Relaxed structures: P4/nmm NdOCl(001) on P63/mmc MoSe2(0001)

3 cells of NdOCl(001) on 5 of MoSe2(0001), with [110] along [1-100]; the film is strained by +0.6% and −3.2% in the plane and +1.8% along its normal. The learned potential PET-MAD placed the film on the substrate, for up to three pairs of terminations. DFT then relaxed up to 6 Å on each side of the interface, with the rest of the substrate held and the rest of the film rigid, and the same atoms of each slab alone.

The interface (18 Cl, 20 Mo, 18 Nd, 18 O and 40 Se atoms), relaxed in r2SCAN+rVV10:
114
Lattice="0 5.733 0 -8.2749 -2.8665 0 0 0 60.48" pbc="T T F"
Se -6.615 -1.911 7.491
Se -8.27 0.955 7.491
Se -4.96 0.955 7.491
Se -1.65 0.955 7.491
Se -3.305 3.822 7.491
Mo -8.272 -0.956 9.145
Mo -4.962 -0.956 9.145
Mo -6.617 1.91 9.145
Mo -3.307 1.91 9.145
Mo -1.652 4.777 9.145
Se -6.617 -1.912 10.794
Se -8.273 0.954 10.794
Se -4.963 0.954 10.794
Se -1.653 0.954 10.794
Se -3.308 3.821 10.794
Se -4.965 -0.956 14.079
Se -6.62 1.911 14.079
Se -3.31 1.911 14.079
Se 0 1.911 14.079
Se -1.655 4.777 14.079
Mo -6.62 -1.911 15.738
Mo -4.965 0.956 15.738
Mo -1.655 0.956 15.738
Mo -3.31 3.822 15.738
Mo 0 3.822 15.738
Se -4.965 -0.956 17.398
Se -6.62 1.911 17.398
Se -3.31 1.911 17.398
Se 0 1.911 17.398
Se -1.655 4.777 17.398
Se -6.62 -1.911 20.642
Se -4.965 0.956 20.642
Se -1.655 0.956 20.642
Se -3.31 3.822 20.642
Se 0 3.822 20.642
Mo -4.965 -0.956 22.301
Mo -6.62 1.911 22.301
Mo -3.31 1.911 22.301
Mo 0 1.911 22.301
Mo -1.655 4.777 22.301
Se -6.62 -1.911 23.961
Se -4.965 0.956 23.961
Se -1.655 0.956 23.961
Se -3.31 3.822 23.961
Se 0 3.822 23.961
Se -8.258 -0.932 27.171
Se -4.957 -0.932 27.17
Se -6.608 1.931 27.175
Se -3.301 1.938 27.166
Se -1.64 4.804 27.167
Mo -6.608 -1.892 28.832
Mo -8.265 0.977 28.83
Mo -4.951 0.978 28.829
Mo -1.643 0.985 28.821
Mo -3.298 3.852 28.82
Se -8.263 -0.938 30.484
Se -4.951 -0.936 30.484
Se -6.608 1.922 30.484
Se -3.294 1.949 30.476
Se -1.647 4.815 30.477
Cl -6.545 -2.248 33.73
Cl -3.787 0.56 33.729
Cl -1.026 3.432 33.73
Nd -6.544 0.586 35.129
Nd -1.028 0.593 35.136
Nd -3.784 3.459 35.136
O -7.923 -0.844 36.347
O -5.165 -0.844 36.347
O -7.923 2.024 36.339
O -5.165 2.024 36.338
O -2.406 2.024 36.346
O -2.406 4.89 36.347
Nd -3.788 0.591 37.553
Nd -6.544 3.455 37.552
Nd -1.025 3.458 37.553
Cl -6.544 0.591 38.9
Cl -1.027 0.591 38.9
Cl -3.785 3.457 38.9
Cl -3.785 0.59 40.651
Cl -6.543 3.456 40.651
Cl -1.027 3.456 40.651
Nd -6.545 0.591 42.004
Nd -1.028 0.591 42.004
Nd -3.786 3.457 42.004
O -7.926 -0.841 43.216
O -5.165 -0.843 43.219
O -7.923 2.024 43.219
O -5.168 2.025 43.216
O -2.406 2.024 43.219
O -2.41 4.892 43.216
Nd -3.787 0.593 44.43
Nd -6.545 3.46 44.43
Nd -1.028 3.46 44.43
Cl -6.544 0.591 45.785
Cl -1.027 0.591 45.785
Cl -3.785 3.457 45.785
Cl -3.785 0.59 47.536
Cl -6.543 3.456 47.536
Cl -1.027 3.456 47.536
Nd -6.544 0.593 48.945
Nd -1.028 0.593 48.945
Nd -3.786 3.459 48.945
O -7.921 -0.841 50.206
O -5.161 -0.843 50.208
O -7.919 2.024 50.208
O -5.163 2.025 50.206
O -2.402 2.024 50.208
O -2.405 4.892 50.206
Nd -3.785 0.591 51.474
Nd -6.543 3.457 51.474
Nd -1.027 3.457 51.474
Cl -6.541 0.59 52.935
Cl -1.024 0.59 52.935
Cl -3.783 3.456 52.935

The strained slab of P4/nmm NdOCl(001) alone (18 Cl, 18 Nd and 18 O atoms), relaxed in r2SCAN+rVV10:
54
Lattice="0 5.733 0 -8.2749 -2.8665 0 0 0 33.6" pbc="T T F"
Cl -3.785 0.599 7.272
Cl -6.544 3.466 7.272
Cl -1.027 3.466 7.272
Nd -6.545 0.601 8.707
Nd -1.028 0.601 8.707
Nd -3.786 3.468 8.707
O -7.923 -0.833 9.916
O -5.165 -0.833 9.916
O -2.407 -0.833 9.916
O -7.924 2.034 9.916
O -5.165 2.034 9.916
O -2.407 2.034 9.916
Nd -6.545 -2.266 11.126
Nd -3.786 0.6 11.126
Nd -1.028 3.467 11.126
Cl -6.545 0.599 12.481
Cl -1.028 0.599 12.481
Cl -3.786 3.466 12.481
Cl -3.786 0.598 14.233
Cl -6.544 3.465 14.233
Cl -1.028 3.465 14.233
Nd -6.545 0.599 15.585
Nd -1.029 0.599 15.585
Nd -3.787 3.465 15.585
O -7.927 -0.833 16.798
O -5.165 -0.834 16.8
O -2.41 -0.833 16.798
O -7.924 2.032 16.8
O -5.169 2.033 16.798
O -2.407 2.032 16.8
Nd -6.546 -2.265 18.012
Nd -3.788 0.601 18.012
Nd -1.029 3.468 18.012
Cl -6.545 0.599 19.366
Cl -1.028 0.599 19.366
Cl -3.786 3.466 19.366
Cl -3.786 0.598 21.118
Cl -6.544 3.465 21.118
Cl -1.028 3.465 21.118
Nd -6.545 0.601 22.527
Nd -1.028 0.601 22.527
Nd -3.787 3.468 22.527
O -7.922 -0.833 23.788
O -5.161 -0.834 23.789
O -2.405 -0.833 23.788
O -7.92 2.032 23.789
O -5.164 2.034 23.788
O -2.403 2.032 23.789
Nd -3.786 0.599 25.055
Nd -6.544 3.466 25.055
Nd -1.027 3.466 25.055
Cl -6.542 0.598 26.517
Cl -1.025 0.598 26.517
Cl -3.784 3.464 26.517
